Relaxed crystal structures

Ti2V4O9 (P-1), relaxed in r2SCAN+U:
{"group": "P-1", "cell": {"a": 8.77, "b": 8.711, "c": 5.49, "alpha": 104.85, "beta": 58.17, "gamma": 119.87}, "sites": [["Ti", "2i", 0.6604, 0.0137, 0.049], ["V", "2i", 0.9893, 0.6648, 0.0393], ["V", "2i", 0.3218, 0.3337, 0.0355], ["V", "2i", 0.8441, -0.0098, 0.4517], ["Ti", "2i", 0.192, 0.6602, 0.446], ["V", "2i", 0.5059, 0.3355, 0.4696], ["O", "2i", 0.8496, 0.9104, 0.7554], ["O", "2i", 0.193, 0.5656, 0.7343], ["O", "2i", 0.5189, 0.2216, 0.7523], ["O", "2i", 0.8478, 0.2065, 0.7414], ["O", "2i", 0.1922, 0.8734, 0.7398], ["O", "2i", 0.5191, 0.5411, 0.7525], ["O", "2i", 0.5381, 0.9007, 0.7631], ["O", "2i", 0.8827, 0.5582, 0.7401], ["O", "2i", 0.2041, 0.2255, 0.7494]]}
